Relaxed structures from a DFT study of the Mo vacancy at the stacking fault on (110) in MoSi2 (I4/mmm)

They can include metastable forms and reference structures, such as a clean host or a free molecule. Learned potentials proposed many of the starting structures, and made any amorphous part.

A guest at one site (Mo43Si88), relaxed in r2SCAN:
131
Lattice="9.035 0 0 4.4965 7.8366 0 -2.2587 0 24.8242" pbc="T T T"
Si 1.116 0.646 1.186
Si 5.632 0.646 1.185
Mo 3.383 1.959 1.183
Mo 7.9 1.959 1.18
Si 5.65 3.272 1.186
Si 10.168 3.272 1.185
Si 3.363 4.564 1.185
Si 7.879 4.563 1.187
Mo 5.631 5.877 1.181
Mo 10.148 5.878 1.181
Si 7.899 7.191 1.184
Si 12.418 7.192 1.187
Mo 2.245 3.923 3.45
Mo 0.002 0.001 3.452
Si 2.272 1.315 3.464
Si 6.785 1.314 3.452
Si 4.494 2.603 3.465
Si 9.015 2.604 3.453
Mo 6.764 3.917 3.452
Si 4.516 5.231 3.452
Si 9.033 5.232 3.453
Si 6.746 6.524 3.452
Si 11.264 6.523 3.453
Mo 9.017 7.832 3.45
Si 5.631 0.652 5.714
Mo 3.383 1.96 5.723
Mo 7.9 1.959 5.713
Si 5.641 3.266 5.75
Si 10.169 3.266 5.714
Si 3.367 4.556 5.713
Si 7.877 4.56 5.721
Mo 5.631 5.877 5.712
Mo 10.148 5.877 5.731
Si 7.895 7.199 5.714
Si 12.42 7.195 5.721
Si 1.124 0.652 5.75
Mo -0.001 0.003 7.979
Si 6.79 1.312 7.976
Si 9.011 2.606 7.976
Mo 2.234 3.925 7.988
Mo 6.765 3.915 7.979
Si 4.515 5.231 7.959
Si 9.018 5.222 7.981
Si 6.747 6.525 7.959
Si 11.279 6.533 7.981
Mo 9.028 7.83 7.987
Si 2.294 1.329 8.11
Si 4.472 2.59 8.107
Si 1.212 0.654 10.245
Si 5.636 0.658 10.21
Mo 7.901 1.959 10.236
Si 1.129 3.26 10.209
Si 5.556 3.264 10.245
Si 3.415 4.507 10.17
Si 7.899 4.571 10.212
Mo 5.632 5.878 10.216
Mo 10.149 5.878 10.23
Si 3.364 7.185 10.211
Si 7.849 7.249 10.17
Si 3.376 0.708 12.315
Si 3.39 3.209 12.319
Si 7.931 0.618 12.414
Mo 1.125 1.944 12.427
Mo 5.641 1.974 12.427
Si 7.87 3.3 12.414
Si 10.176 4.549 12.421
Si 5.656 4.558 12.429
Mo 3.365 5.862 12.415
Mo 7.897 5.892 12.417
Si 5.607 7.197 12.429
Si 10.12 7.206 12.422
Si 4.523 1.305 14.65
Mo 2.253 0.005 14.651
Si 0.004 1.319 14.67
Si 2.242 2.612 14.65
Si 6.762 2.599 14.67
Mo 4.513 3.913 14.65
Mo 9.023 3.923 14.658
Si 2.265 5.223 14.66
Si 6.778 5.237 14.662
Si 4.484 6.517 14.662
Si 8.997 6.532 14.66
Mo 11.275 7.831 14.658
Si -1.146 0.643 16.933
Si 3.371 0.645 16.927
Mo 1.124 1.96 16.926
Mo 5.641 1.958 16.926
Si 3.395 3.273 16.927
Si 7.912 3.275 16.933
Si 1.104 4.564 16.932
Si 5.619 4.562 16.926
Mo 3.372 5.876 16.93
Mo 7.89 5.878 16.931
Si 5.643 7.193 16.925
Si 10.158 7.191 16.931
Mo 2.259 0.001 19.197
Mo 6.776 0 19.199
Si 0.011 1.315 19.198
Si 4.527 1.314 19.198
Si 2.238 2.604 19.198
Si 6.755 2.604 19.199
Mo 4.507 3.918 19.198
Mo 9.025 3.919 19.198
Si 2.258 5.232 19.2
Si 6.776 5.232 19.199
Si 4.487 6.523 19.199
Si 9.004 6.523 19.2
Si -1.144 0.646 21.469
Si 3.373 0.645 21.469
Mo 1.124 1.959 21.466
Mo 5.641 1.959 21.467
Si 3.393 3.273 21.469
Si 7.91 3.273 21.469
Si 1.104 4.564 21.47
Si 5.621 4.564 21.469
Mo 3.372 5.878 21.467
Mo 7.89 5.878 21.467
Si 5.641 7.192 21.469
Si 10.158 7.191 21.47
Mo 2.258 0 23.736
Mo 6.776 0 23.737
Si 0.01 1.314 23.74
Si 4.527 1.314 23.739
Si 2.238 2.604 23.74
Si 6.756 2.605 23.739
Mo 4.506 3.918 23.737
Mo 9.024 3.918 23.736
Si 2.258 5.232 23.739
Si 6.775 5.232 23.74
Si 4.487 6.523 23.739
Si 9.004 6.523 23.74

A guest at one site (Mo43Si88), relaxed in r2SCAN:
131
Lattice="9.035 0 0 4.4965 7.8366 0 -2.2587 0 24.8242" pbc="T T T"
Si 1.112 0.644 1.183
Si 5.632 0.645 1.18
Mo 3.382 1.959 1.182
Mo 7.898 1.964 1.18
Si 5.651 3.272 1.182
Si 10.169 3.273 1.179
Si 3.362 4.564 1.18
Si 7.88 4.564 1.182
Mo 5.634 5.873 1.18
Mo 10.149 5.878 1.182
Si 7.899 7.191 1.18
Si 12.419 7.192 1.183
Mo 0 0 3.439
Mo 4.517 0 3.446
Si 6.787 1.306 3.441
Si 4.494 2.602 3.45
Si 9.021 2.601 3.44
Mo 2.248 3.918 3.444
Si 4.511 5.236 3.44
Si 9.038 5.234 3.449
Si 6.745 6.53 3.441
Si 2.262 1.31 3.463
Mo 6.766 3.918 3.468
Si 11.27 6.526 3.464
Si 5.638 0.646 5.701
Mo 3.379 1.953 5.715
Mo 7.905 1.957 5.711
Si 5.647 3.267 5.723
Si 10.168 3.269 5.702
Si 3.364 4.567 5.701
Si 7.885 4.569 5.722
Mo 5.626 5.879 5.711
Mo 10.152 5.883 5.715
Si 7.893 7.191 5.7
Si 1.083 0.629 5.764
Si 12.449 7.208 5.764
Mo 4.518 0 7.983
Si 2.273 1.309 7.967
Si 6.852 1.271 7.959
Si 9.012 2.545 7.965
Si 4.498 2.61 7.967
Mo 2.248 3.918 7.971
Mo 6.766 3.918 7.985
Si 9.034 5.226 7.967
Si 4.52 5.29 7.965
Si 11.259 6.527 7.967
Si 6.68 6.565 7.959
Si 1.083 0.649 10.155
Si 5.678 0.645 10.212
Mo 3.373 1.954 10.219
Mo 7.924 1.956 10.217
Si 1.103 3.26 10.217
Si 5.602 3.275 10.201
Si 3.394 4.576 10.217
Si 7.93 4.562 10.201
Mo 5.608 5.88 10.217
Mo 10.16 5.883 10.219
Si 3.414 7.187 10.155
Si 7.853 7.192 10.212
Si 3.4 0.644 12.421
Si 7.921 0.637 12.416
Mo 1.118 1.965 12.427
Mo 5.638 1.961 12.42
Si 3.359 3.274 12.427
Si 7.874 3.272 12.429
Si 5.658 4.565 12.429
Si 10.172 4.563 12.427
Mo 3.378 5.871 12.428
Mo 7.893 5.876 12.419
Si 5.611 7.2 12.416
Si 10.131 7.193 12.421
Mo 2.261 0 14.664
Mo 6.774 0 14.664
Si 0.011 1.311 14.672
Si 4.528 1.312 14.674
Si 2.234 2.607 14.674
Si 6.751 2.606 14.676
Mo 4.508 3.919 14.667
Mo 9.024 3.918 14.667
Si 2.262 5.23 14.674
Si 6.78 5.23 14.676
Si 4.485 6.526 14.673
Si 9.002 6.525 14.673
Si -1.146 0.644 16.94
Si 3.371 0.644 16.94
Mo 1.124 1.959 16.936
Mo 5.642 1.959 16.936
Si 3.394 3.274 16.941
Si 7.912 3.274 16.94
Si 1.101 4.563 16.941
Si 5.619 4.563 16.941
Mo 3.372 5.878 16.935
Mo 7.89 5.878 16.937
Si 5.643 7.193 16.94
Si 10.16 7.193 16.94
Mo 2.259 0 19.204
Mo 6.776 0 19.203
Si 0.011 1.314 19.206
Si 4.528 1.315 19.207
Si 2.237 2.604 19.206
Si 6.755 2.604 19.206
Mo 4.507 3.919 19.203
Mo 9.024 3.918 19.204
Si 2.259 5.233 19.206
Si 6.776 5.233 19.206
Si 4.486 6.523 19.206
Si 9.003 6.523 19.206
Si -1.145 0.646 21.473
Si 3.373 0.646 21.472
Mo 1.124 1.959 21.472
Mo 5.642 1.959 21.47
Si 3.393 3.273 21.474
Si 7.91 3.273 21.472
Si 1.104 4.564 21.472
Si 5.621 4.564 21.473
Mo 3.372 5.878 21.47
Mo 7.889 5.878 21.472
Si 5.641 7.191 21.472
Si 10.158 7.192 21.473
Mo 2.259 0 23.738
Mo 6.776 0 23.738
Si 0.01 1.314 23.739
Si 4.528 1.314 23.739
Si 2.238 2.604 23.74
Si 6.755 2.605 23.739
Mo 4.507 3.918 23.737
Mo 9.024 3.918 23.738
Si 2.259 5.232 23.739
Si 6.776 5.232 23.74
Si 4.486 6.522 23.739
Si 9.004 6.523 23.739

A guest at one site (Mo43Si88), relaxed in r2SCAN:
131
Lattice="9.035 0 0 4.4965 7.8366 0 -2.2587 0 24.8242" pbc="T T T"
Si 1.121 0.649 1.199
Si 5.632 0.653 1.179
Mo 3.383 1.959 1.177
Mo 7.9 1.959 1.182
Si 5.645 3.269 1.199
Si 10.169 3.265 1.179
Si 3.369 4.56 1.179
Si 7.877 4.562 1.186
Mo 5.631 5.877 1.182
Mo 10.149 5.877 1.205
Si 7.893 7.195 1.179
Si 12.42 7.193 1.186
Mo 4.515 0.004 3.449
Si 6.78 1.312 3.441
Si 9.02 2.606 3.441
Mo 2.251 3.914 3.449
Si 4.513 5.227 3.442
Si 6.749 6.527 3.442
Mo 0.008 0.005 3.452
Si 2.297 1.331 3.495
Si 4.469 2.587 3.494
Mo 6.758 3.913 3.452
Si 9.026 5.227 3.459
Si 11.271 6.527 3.459
Si 1.101 0.639 5.709
Si 5.572 0.675 5.702
Mo 7.9 1.959 5.709
Si 10.228 3.243 5.702
Si 5.665 3.279 5.709
Si 3.358 4.503 5.704
Si 7.883 4.566 5.705
Mo 5.631 5.877 5.708
Mo 10.148 5.877 5.709
Si 12.414 7.189 5.705
Si 7.904 7.252 5.704
Si 2.307 1.332 7.898
Si 4.459 2.586 7.897
Si 9.028 5.225 7.948
Si 11.269 6.529 7.948
Mo 0.003 0.003 7.969
Mo 4.511 0.004 7.972
Si 6.781 1.311 7.967
Si 9.02 2.608 7.967
Mo 2.255 3.914 7.972
Mo 6.762 3.915 7.969
Si 4.514 5.223 7.967
Si 6.748 6.532 7.967
Si 1.155 0.655 10.188
Si 5.662 0.652 10.212
Mo 3.383 1.959 10.224
Mo 7.901 1.959 10.21
Si 1.104 3.267 10.212
Si 5.611 3.263 10.187
Si 3.399 4.562 10.211
Si 7.907 4.564 10.206
Mo 5.632 5.878 10.214
Mo 10.148 5.877 10.189
Si 3.355 7.191 10.206
Si 7.864 7.193 10.211
Si 3.405 0.648 12.425
Si 7.919 0.648 12.424
Mo 1.121 1.961 12.424
Mo 5.645 1.957 12.423
Si 3.361 3.27 12.424
Si 7.881 3.271 12.424
Si 5.653 4.56 12.419
Si 10.167 4.569 12.424
Mo 3.368 5.879 12.422
Mo 7.894 5.876 12.423
Si 5.609 7.195 12.42
Si 10.131 7.186 12.424
Mo 2.258 0 14.665
Mo 6.776 0 14.669
Si 0.012 1.313 14.678
Si 4.531 1.312 14.676
Si 2.235 2.607 14.676
Si 6.753 2.607 14.677
Mo 4.507 3.919 14.666
Mo 9.024 3.919 14.669
Si 2.261 5.23 14.677
Si 6.778 5.23 14.676
Si 4.484 6.525 14.675
Si 9.001 6.525 14.678
Si -1.147 0.644 16.943
Si 3.371 0.644 16.943
Mo 1.124 1.959 16.937
Mo 5.641 1.96 16.938
Si 3.395 3.275 16.942
Si 7.912 3.275 16.943
Si 1.101 4.562 16.943
Si 5.619 4.563 16.942
Mo 3.373 5.877 16.938
Mo 7.889 5.878 16.937
Si 5.643 7.193 16.943
Si 10.161 7.193 16.943
Mo 2.259 0.001 19.206
Mo 6.776 0 19.207
Si 0.011 1.315 19.209
Si 4.528 1.314 19.209
Si 2.237 2.604 19.209
Si 6.755 2.604 19.209
Mo 4.507 3.919 19.207
Mo 9.025 3.918 19.206
Si 2.259 5.233 19.209
Si 6.777 5.233 19.21
Si 4.486 6.522 19.209
Si 9.003 6.522 19.21
Si -1.144 0.645 21.475
Si 3.373 0.645 21.476
Mo 1.124 1.959 21.474
Mo 5.641 1.959 21.474
Si 3.393 3.273 21.475
Si 7.911 3.274 21.476
Si 1.103 4.564 21.476
Si 5.621 4.563 21.477
Mo 3.372 5.877 21.474
Mo 7.89 5.877 21.474
Si 5.642 7.191 21.476
Si 10.159 7.192 21.477
Mo 6.777 0 23.744
Si 0.012 1.315 23.743
Si 4.527 1.314 23.741
Si 2.236 2.603 23.743
Si 6.756 2.604 23.741
Mo 4.506 3.918 23.744
Mo 9.022 3.923 23.742
Si 2.258 5.232 23.741
Si 6.776 5.232 23.744
Si 4.487 6.523 23.741
Si 9.004 6.523 23.744
Mo 6.758 7.832 23.741

A guest at one site (Mo43Si88), relaxed in r2SCAN:
131
Lattice="9.035 0 0 4.4965 7.8366 0 -2.2587 0 24.8242" pbc="T T T"
Si 1.104 0.639 1.176
Si 5.575 0.674 1.175
Mo 7.9 1.959 1.176
Si 10.225 3.243 1.175
Si 5.662 3.279 1.176
Si 3.36 4.5 1.175
Si 7.886 4.567 1.176
Mo 5.631 5.877 1.176
Mo 10.149 5.877 1.176
Si 12.412 7.188 1.176
Si 7.902 7.255 1.175
Mo 0.007 0.004 3.432
Mo 4.515 0.004 3.436
Si 2.299 1.332 3.375
Si 6.779 1.313 3.44
Si 4.466 2.586 3.375
Si 9.022 2.605 3.44
Mo 2.251 3.914 3.436
Mo 6.759 3.914 3.432
Si 4.513 5.226 3.44
Si 9.028 5.228 3.42
Si 6.749 6.528 3.44
Si 11.27 6.527 3.42
Si 1.12 0.648 5.678
Si 5.629 0.651 5.698
Mo 3.383 1.959 5.708
Mo 7.9 1.959 5.702
Si 5.646 3.269 5.678
Si 10.172 3.267 5.698
Si 3.366 4.558 5.699
Si 7.876 4.561 5.693
Mo 5.631 5.877 5.703
Mo 10.149 5.877 5.68
Si 7.896 7.197 5.698
Si 12.422 7.194 5.693
Mo 0.001 0 7.968
Si 2.274 1.313 7.957
Si 6.789 1.311 7.96
Si 4.492 2.605 7.957
Si 9.012 2.607 7.96
Mo 2.246 3.923 7.971
Mo 6.765 3.918 7.968
Si 4.519 5.23 7.96
Si 9.038 5.23 7.957
Si 6.743 6.525 7.96
Si 11.26 6.524 7.957
Mo 9.017 7.831 7.971
Si 1.145 0.647 10.212
Si 5.66 0.646 10.212
Mo 3.383 1.959 10.215
Mo 7.901 1.959 10.214
Si 1.105 3.272 10.212
Si 5.621 3.271 10.212
Si 3.391 4.565 10.212
Si 7.91 4.565 10.211
Mo 5.631 5.878 10.214
Mo 10.148 5.877 10.216
Si 3.352 7.189 10.21
Si 7.871 7.19 10.212
Si 3.402 0.647 12.431
Si 7.92 0.647 12.43
Mo 1.124 1.959 12.428
Mo 5.641 1.959 12.429
Si 3.363 3.271 12.43
Si 7.88 3.272 12.43
Si 5.651 4.566 12.43
Si 10.168 4.565 12.43
Mo 3.372 5.877 12.429
Mo 7.889 5.878 12.428
Si 5.612 7.19 12.43
Si 10.128 7.189 12.43
Mo 2.258 0.001 14.672
Mo 6.776 0 14.673
Si 0.013 1.312 14.683
Si 4.53 1.312 14.683
Si 2.235 2.606 14.684
Si 6.753 2.607 14.683
Mo 4.507 3.919 14.673
Mo 9.024 3.918 14.671
Si 2.261 5.23 14.683
Si 6.779 5.231 14.684
Si 4.484 6.525 14.683
Si 9.001 6.525 14.684
Si -1.147 0.645 16.949
Si 3.37 0.644 16.949
Mo 1.124 1.959 16.943
Mo 5.642 1.959 16.943
Si 3.395 3.274 16.949
Si 7.913 3.275 16.949
Si 1.101 4.562 16.949
Mo 3.372 5.878 16.943
Mo 7.89 5.878 16.942
Si 5.644 7.193 16.949
Si 10.161 7.193 16.95
Si 5.619 4.562 16.95
Mo 6.777 0.001 19.213
Si 0.013 1.316 19.217
Si 4.528 1.314 19.213
Si 2.235 2.603 19.217
Si 6.755 2.604 19.213
Mo 4.506 3.918 19.213
Mo 9.022 3.923 19.211
Si 2.259 5.233 19.213
Si 6.777 5.233 19.216
Si 4.486 6.523 19.213
Si 9.003 6.522 19.216
Mo 6.758 7.832 19.211
Si -1.137 0.65 21.496
Si 3.372 0.653 21.476
Mo 1.124 1.959 21.471
Mo 5.642 1.959 21.476
Si 3.386 3.269 21.496
Si 7.911 3.266 21.476
Si 1.11 4.559 21.476
Si 5.619 4.562 21.482
Mo 3.372 5.877 21.476
Mo 7.89 5.877 21.498
Si 5.635 7.196 21.476
Si 10.161 7.193 21.482
Mo 2.256 0.004 23.741
Mo 6.783 0.004 23.744
Si 4.52 1.313 23.736
Si 6.763 2.606 23.736
Mo 4.5 3.914 23.744
Mo 9.027 3.914 23.741
Si 2.254 5.226 23.736
Si 4.491 6.529 23.735
Si 0.039 1.331 23.798
Si 2.209 2.588 23.798
Si 6.768 5.228 23.755
Si 9.012 6.527 23.755

A guest at one site (Mo43Si88), relaxed in r2SCAN:
131
Lattice="9.035 0 0 4.4965 7.8366 0 -2.2587 0 24.8242" pbc="T T T"
Si 5.602 0.628 1.111
Si 7.929 7.208 1.113
Si 1.122 0.646 1.176
Mo 3.385 1.955 1.171
Mo 7.893 1.955 1.167
Si 5.647 3.267 1.176
Si 10.161 3.269 1.156
Si 3.37 4.568 1.156
Si 7.885 4.57 1.176
Mo 5.638 5.882 1.167
Mo 10.146 5.882 1.171
Si 12.409 7.19 1.176
Mo 0 0 3.437
Mo 4.517 0 3.441
Si 2.27 1.307 3.435
Si 6.779 1.31 3.415
Si 4.502 2.6 3.435
Si 9.011 2.602 3.429
Mo 2.248 3.918 3.414
Mo 6.766 3.918 3.437
Si 4.52 5.234 3.429
Si 9.029 5.237 3.435
Si 6.752 6.526 3.415
Si 11.261 6.529 3.435
Si 1.113 0.644 5.697
Si 5.627 0.642 5.693
Mo 3.38 1.964 5.703
Mo 7.899 1.959 5.7
Si 5.653 3.274 5.697
Si 10.172 3.274 5.694
Si 3.36 4.562 5.694
Si 7.878 4.562 5.697
Mo 5.632 5.878 5.7
Mo 10.152 5.872 5.703
Si 7.904 7.194 5.693
Si 12.419 7.192 5.697
Mo 0 0 7.973
Mo 4.518 0 7.973
Si 2.272 1.312 7.961
Si 6.789 1.311 7.962
Si 4.493 2.606 7.961
Si 9.012 2.606 7.96
Mo 2.248 3.918 7.974
Mo 6.766 3.918 7.973
Si 4.52 5.23 7.96
Si 9.038 5.23 7.962
Si 6.743 6.525 7.962
Si 11.259 6.524 7.962
Si 1.145 0.647 10.215
Si 5.661 0.647 10.214
Mo 3.383 1.959 10.218
Mo 7.901 1.959 10.216
Si 1.105 3.272 10.213
Si 5.621 3.271 10.215
Si 3.391 4.565 10.214
Si 7.91 4.565 10.215
Mo 5.631 5.878 10.216
Mo 10.149 5.877 10.218
Si 3.352 7.189 10.215
Si 7.871 7.19 10.214
Si 3.402 0.647 12.433
Si 7.921 0.647 12.432
Mo 1.124 1.959 12.429
Mo 5.642 1.959 12.432
Si 3.362 3.271 12.432
Si 7.881 3.272 12.434
Si 5.651 4.566 12.432
Si 10.168 4.565 12.434
Mo 3.372 5.877 12.431
Mo 7.89 5.878 12.43
Si 5.612 7.19 12.433
Si 10.128 7.19 12.432
Mo 2.258 0 14.674
Mo 6.776 0 14.674
Si 0.013 1.313 14.686
Si 4.53 1.312 14.686
Si 2.235 2.606 14.686
Si 6.753 2.607 14.687
Mo 4.507 3.918 14.674
Mo 9.024 3.918 14.674
Si 2.261 5.23 14.687
Si 6.779 5.231 14.686
Si 4.484 6.525 14.686
Si 9 6.524 14.686
Si -1.146 0.644 16.95
Mo 1.121 1.964 16.944
Mo 5.641 1.959 16.947
Si 3.394 3.274 16.95
Si 5.619 4.563 16.95
Mo 3.373 5.878 16.947
Mo 7.893 5.873 16.944
Si 10.16 7.192 16.95
Si 3.368 0.643 16.954
Si 7.913 3.275 16.953
Si 1.101 4.562 16.953
Si 5.646 7.194 16.954
Mo 2.259 0 19.206
Mo 6.776 0 19.211
Si 0.012 1.307 19.212
Si 4.521 1.31 19.232
Si 2.243 2.6 19.212
Si 6.753 2.603 19.218
Mo 4.507 3.918 19.211
Mo 9.025 3.918 19.233
Si 2.262 5.234 19.218
Si 6.771 5.237 19.212
Si 4.493 6.527 19.233
Si 9.003 6.53 19.212
Si -1.137 0.646 21.471
Si 3.344 0.628 21.535
Mo 1.127 1.955 21.476
Mo 5.635 1.955 21.48
Si 3.388 3.267 21.471
Si 7.903 3.269 21.491
Si 1.111 4.568 21.491
Si 5.626 4.57 21.471
Mo 3.379 5.881 21.48
Mo 7.888 5.882 21.476
Si 5.671 7.209 21.536
Si 10.151 7.19 21.471
Mo 6.776 0 23.736
Si 0.066 1.285 23.736
Si 4.537 1.32 23.736
Si 2.236 2.541 23.736
Si 6.761 2.608 23.736
Mo 4.507 3.918 23.736
Mo 9.024 3.918 23.736
Si 2.253 5.229 23.736
Si 6.778 5.295 23.736
Si 4.476 6.517 23.736
Si 8.948 6.552 23.736
